Relaxed structures: amorphous Zr51Si49 oxide

A learned potential made each cell by melting and quenching, and DFT then relaxed it at 0 K.

A cell of the glass, with its volume free (O66Si16Zr17), relaxed in r2SCAN+rVV10:
99
Lattice="10.7442 0 0 0 10.7442 0 0 0 10.7442" pbc="T T T"
O 6.919 2.914 0.005
O 9.832 8.229 0.405
Zr 8.594 9.867 0.539
O 10.534 2.962 0.62
Zr 5.017 3.123 0.611
O 10.135 0.228 0.847
O 1.378 5.052 0.776
O 6.739 0.151 0.866
Zr 1.005 1.285 1.001
O 3.96 5.083 0.982
O 1.956 7.603 1.445
O 2.739 2.925 1.508
O 7.134 7.885 1.491
Si 2.605 4.53 1.684
O 2.437 0.043 1.791
Zr 3.525 8.942 1.873
O 4.729 1.42 2.017
Zr 9.201 7.301 2.156
Si 6.045 0.53 2.315
O 5.475 3.827 2.502
O 4.685 7.481 2.511
O 10.47 5.851 2.739
O 8.486 9.387 2.8
O 5.425 9.893 2.908
O 7.999 4.025 3.053
O 6.958 1.574 3.178
O 1.077 1.88 3.2
O 2.554 5.139 3.164
O 10.649 8.399 3.276
Zr 3.121 1.556 3.39
Si 6.679 3.203 3.428
Zr 6.322 7.981 3.549
O 8.03 6.735 3.649
Zr 1.395 6.893 3.65
O 2.542 8.595 3.734
Si 9.648 9.516 3.998
O 10.015 0.325 4.084
Zr 9.273 4.908 4.268
Si 0.046 1.701 4.49
O 9.964 3.071 4.58
O 2.904 0.184 4.732
O 3.707 2.888 4.726
Zr 4.299 4.98 4.701
O 6.132 3.592 4.914
O 5.514 6.666 4.956
Si 2.706 9.398 5.177
O 0.154 6.319 5.288
O 6.673 9.116 5.34
O 2.599 6.256 5.369
O 9.358 8.866 5.442
O 5.715 0.903 5.753
O 4.04 8.863 5.825
O 0.73 1.498 5.943
O 8.415 5.211 6.005
O 1.37 9.062 6.002
Si 6.668 10.474 6.275
Si 1.355 5.825 6.373
O 1.26 4.231 6.533
Zr 5.034 2.658 6.573
O 4.346 4.585 6.56
O 8.141 0.331 6.695
Zr 5.442 7.844 6.76
Zr 10.52 8.314 6.971
Si 7.455 5.08 7.243
O 6.742 3.623 7.402
Zr 1.04 2.592 7.588
O 6.606 6.367 7.623
O 1.067 6.756 7.65
O 6.148 9.705 7.656
O 3.153 2.152 7.776
Si 9.116 0.388 8
O 10.197 9.978 8.082
O 9.653 1.946 8.155
O 4.161 7.927 8.3
O 6.054 1.539 8.367
O 9.332 7.278 8.381
O 3.672 10.48 8.529
O 8.491 4.718 8.574
Zr 7.657 2.627 8.991
Si 3.199 1.206 9.114
O 0.915 3.865 9.14
Si 3.407 8.986 9.213
Si 8.963 6.093 9.348
O 8.123 0.393 9.385
Zr 5.879 10.599 9.535
O 4.719 4.242 9.592
O 1.839 8.825 9.552
O 1.705 1.277 9.727
O 2.803 6.288 9.747
O 7.059 8.831 9.94
O 4.361 1.434 10.218
Si 4.201 5.65 10.166
O 10.233 5.63 10.292
O 5.328 6.768 10.422
Zr 1.161 7.177 10.414
O 7.853 6.309 10.488
Si 0.338 4.207 10.563
O 4.277 9.282 10.612
Si 6.722 7.449 10.724

A cell of the glass, with its volume free (O66Si16Zr17), relaxed in r2SCAN+rVV10:
99
Lattice="10.8653 0 0 0 10.8653 0 0 0 10.8653" pbc="T T T"
O 9.219 6.13 -0.001
O 9.923 1.253 0.087
Si 2.29 6.804 0.077
O 5.418 3.365 0.518
O 0.039 3.85 0.475
O 2.493 5.175 0.567
O 4.664 0.526 0.66
O 7.827 4.258 0.815
O 5.31 8.878 0.776
Si 4.094 9.906 0.915
O 5.892 6.273 1.019
Si 6.471 7.799 1.016
O 7.303 1.766 1.272
Si 1.341 4.301 1.343
O 1.793 7.529 1.384
O 8.813 10.125 1.373
Si 6.719 3.27 1.507
Si 9.873 8.875 1.551
Zr 9.425 5.29 1.81
O 2.142 3.009 1.932
Zr 9.217 1.241 2.001
O 9.795 7.371 2.273
O 7.202 8.006 2.448
O 0.27 9.448 2.353
O 0.61 5.259 2.486
O 3.517 9.724 2.456
O 9.337 3.3 2.654
O 0.278 1.488 3.104
O 6.389 3.551 3.061
Si 1.806 2.054 3.207
Zr 0.84 7.626 3.199
O 8.077 5.531 3.375
O 2.988 1.066 3.588
Si 3.864 10.567 3.796
O 8.613 0.995 3.896
O 5.427 10.839 4.047
Si 7.237 4.368 4.191
O 5.072 7.803 4.218
Zr 6.953 7.273 4.316
Zr 10.158 2.95 4.458
O 1.563 3.084 4.466
O 2.188 6.658 4.49
Zr 7.243 0.01 4.919
O 10.82 8.28 4.873
O 8.15 3.395 5.114
O 6.307 5.331 5.086
O 7.697 8.958 5.204
O 3.165 9.827 5.202
O 10.664 4.755 5.282
Zr 1.985 4.871 5.394
Zr 3.839 7.484 5.746
O 8.679 6.663 5.875
O 3.838 5.421 5.988
O 9.603 10.481 6.143
O 3.991 1.071 6.231
O 10 2.141 6.335
Zr 9.505 8.468 6.304
O 1.255 0.487 6.511
Si 2.823 10.846 6.517
O 7.102 0.902 6.623
O 5.69 3.166 6.806
O 5.52 7.243 6.838
Si 10.525 0.684 6.86
O 3.001 3.146 7.076
Zr 9.804 5.452 7.061
Si 4.406 2.274 7.241
Zr 5.666 5.327 7.203
Zr 7.891 2.598 7.252
O 1.362 5.014 7.343
O 2.556 7.72 7.322
O 7.765 4.647 7.37
O 10.855 7.245 7.409
O 3.144 10.322 8.006
Si 2.512 4.227 8.222
Si 1.29 7.722 8.288
O 10.029 0.835 8.424
O 9.792 3.755 8.567
O 3.907 4.951 8.626
O 8.993 8.836 8.615
O 8.8 6.42 8.657
O 4.64 1.791 8.759
O 1.013 9.247 8.844
O 7.383 2.713 9.212
O 6.257 5.395 9.275
Si 2.178 10.304 9.346
O 1.84 3.499 9.45
Zr 8.124 4.68 9.616
O 1.311 6.787 9.634
O 1.518 0.859 9.655
Zr 0.19 2.406 9.7
O 7.202 0.041 9.795
Si 8.9 7.567 9.856
Zr 9.037 10.427 9.914
Zr 5.894 1.447 10.269
O 3.779 7.032 10.422
Zr 4.739 5.305 10.6
O 7.482 7.991 10.595
O 2.941 9.683 10.637
O 9.982 8.56 10.785

A cell of the glass, with its volume free (O66Si16Zr17), relaxed in r2SCAN+rVV10:
99
Lattice="10.927 0 0 0 10.927 0 0 0 10.927" pbc="T T T"
O 5.558 0.212 0.011
O 1.055 2.461 0.001
O 6.427 8.648 0.014
Zr 7.32 1.472 0.345
O 5.339 4.909 0.388
O 0.614 8.851 0.371
Si 5.212 9.623 0.536
O 9.776 6.486 0.696
Zr 9.956 10.09 0.846
O 7.423 3.399 0.893
Zr 1.037 6.887 1.016
O 9.233 1.178 1.311
O 3.537 3.229 1.292
O 0.975 5.019 1.493
Si 6.525 4.554 1.571
O 7.273 5.98 1.552
O 2.842 7.41 1.836
Zr 1.405 3.213 1.85
O 8.852 8.969 2.006
O 4.786 9.276 2.046
O 6.283 1.354 2.141
Zr 8.79 7.096 2.468
O 0.028 0.17 2.841
O 2.505 1.368 2.84
Si 9.809 1.469 2.813
Si 3.492 8.555 2.752
O 5.699 4.073 2.87
O 10.673 2.775 2.976
O 10.925 7.317 2.955
O 2.341 9.683 3.013
Zr 4.198 2.808 3.336
Si 1.646 0.152 3.44
Si 6.933 0.888 3.528
O 2.483 3.855 3.537
O 6.77 10.242 3.722
O 8.499 1.331 3.766
O 7.67 7.306 4.053
O 3.984 8.081 4.258
Si 0.616 7.204 4.468
O 5.89 1.686 4.587
O 1.812 6.15 4.551
O 1.488 0.158 5.059
Zr 7.268 8.908 5.088
O 1.017 8.595 5.226
O 3.905 3.136 5.328
O 10.255 6.615 5.334
O 4.806 5.648 5.442
Zr 2.141 4.417 5.521
O 4.241 10.795 5.497
Si 4.539 7.218 5.592
O 9.111 9.35 5.568
Si 5.439 0.825 5.949
O 0.486 3.397 6.077
O 5.814 8.034 6.139
Zr 10.713 10.261 6.124
Zr 2.835 9.53 6.177
O 6.861 0.102 6.306
O 9.907 1.223 6.279
Zr 5.155 4.081 6.723
O 3.315 7.555 6.654
O 7.212 3.922 6.873
Si 10.532 6.409 6.901
Si 10.655 2.427 7.101
O 1.076 5.796 7.125
O 5.075 1.775 7.234
O 3.203 4.569 7.34
O 9.423 5.411 7.542
O 1.365 9.985 7.461
Zr 8.142 0.485 7.86
O 10.357 7.674 7.906
O 9.325 2.897 8.008
Si 8.347 4.218 7.953
O 4.089 9.895 8.045
O 9.847 10.335 8.049
O 0.752 1.962 8.26
O 5.495 5.074 8.442
O 7.196 9.793 8.542
Zr 2.511 6.066 8.593
O 2.219 8.183 9.016
Si 3.743 8.733 9.125
Zr 0.362 9.179 9.149
Zr 4.662 0.961 9.153
O 7.099 1.556 9.221
O 4.491 7.29 9.164
O 7.663 7.407 9.288
O 8.02 4.879 9.429
O 2.748 0.944 9.505
Si 1.206 1.414 9.728
Zr 9.53 6.467 9.691
Zr 6.13 6.193 9.793
O 0.713 6.352 9.839
O 4.72 2.772 9.924
Si 7.731 9.055 9.887
O 0.286 0.118 10.142
O 9.404 8.671 10.124
O 3.035 4.918 10.152
O 3.868 9.381 10.593
O 8.176 10.511 10.745
Si 4.062 3.909 10.857

A cell of the glass, with its volume free (O66Si16Zr17), relaxed in r2SCAN+rVV10:
99
Lattice="11.0794 0 0 0 11.0794 0 0 0 11.0794" pbc="T T T"
O 9.441 0.322 0.026
O 9.668 2.771 0.108
O 3.463 8.021 0.235
O 8.796 9.04 0.201
O 6.736 10.867 0.35
O 6.216 7.891 0.5
Zr 5.053 9.427 0.622
Si 0.552 5.025 0.73
O 1.514 6.317 0.731
Si 10.132 1.456 0.944
Zr 5.526 1.768 0.878
O 0.696 1.296 0.957
O 1.401 3.767 1.248
O 3.852 5.666 1.456
Zr 7.899 7.659 1.527
O 10.381 5.19 1.713
Si 1.67 2.274 1.833
O 3.282 2.325 1.964
O 5.656 3.35 2.036
O 4.934 0.164 2.052
Zr 2.67 7.524 2.113
O 9.547 1.487 2.442
O 3.81 9.21 2.464
O 1.02 8.488 2.645
Zr 4.049 4.177 2.745
O 7.155 9.105 2.71
O 7.599 6.127 2.777
O 9.6 7.68 2.904
O 1.15 2.082 3.37
Zr 9.566 5.518 3.446
Si 4.263 10.525 3.374
Si 10.923 8.193 3.673
O 8.121 4.08 3.781
O 3.049 7.001 4.031
Zr 8.91 2.343 4.139
O 2.108 4.466 4.056
Si 6.647 9.02 4.245
O 3.216 0.249 4.287
O 10.622 3.837 4.279
O 7.069 1.573 4.391
O 5.378 10.017 4.423
Si 1.054 3.267 4.463
O 4.93 4.772 4.502
O 0.13 6.72 4.513
O 6.228 7.506 4.602
Zr 6.777 5.611 4.669
O 10.745 9.285 4.843
Zr 2.07 6.098 5.403
O 8.718 6.067 5.413
O 7.713 9.553 5.353
Si 6.398 2.022 5.785
O 4.76 2.254 5.87
O 1.582 2.697 5.897
O 9.38 2.252 6.088
O 6.811 3.595 6.122
Zr 3.024 0.98 6.186
O 0.449 5.125 6.647
Zr 10.149 6.649 6.569
O 1.421 11.022 6.741
Zr 4.955 4.25 6.811
O 3.044 4.999 6.799
O 1.092 7.732 6.765
Zr 11.055 9.794 6.753
O 6.825 0.879 6.883
O 5.98 6.07 6.88
O 9.339 8.509 7.24
Zr 7.641 10.229 7.169
O 9.635 0.1 7.324
O 4.187 10.896 7.299
Si 9.71 1.767 7.578
O 5.609 8.742 7.675
Zr 1.432 3.803 7.86
O 2.96 2.318 8.017
O 11.066 2.474 8.136
Si 5.98 7.143 8.139
O 2.954 8.789 8.232
Si 4.319 9.656 8.299
Si 1.578 7.977 8.374
O 9.88 6.263 8.535
O 5.149 3.598 8.652
O 8.623 1.979 8.765
O 7.434 7.36 8.777
O 0.274 8.857 8.846
O 1.86 6.591 9.103
O 4.845 6.601 9.163
O 8.071 10.06 9.218
Si 3.828 2.912 9.295
Zr 9.165 8.171 9.366
O 2.785 4.152 9.673
O 8.413 4.393 9.681
O 4.67 10.008 9.824
Si 9.597 5.431 9.917
Si 8.407 2.83 10.134
O 11.059 4.808 10.278
Zr 3.363 6.186 10.435
O 4.185 1.926 10.488
Si 8.163 10.479 10.817
O 7.067 2.392 10.859
O 9.151 6.66 10.878
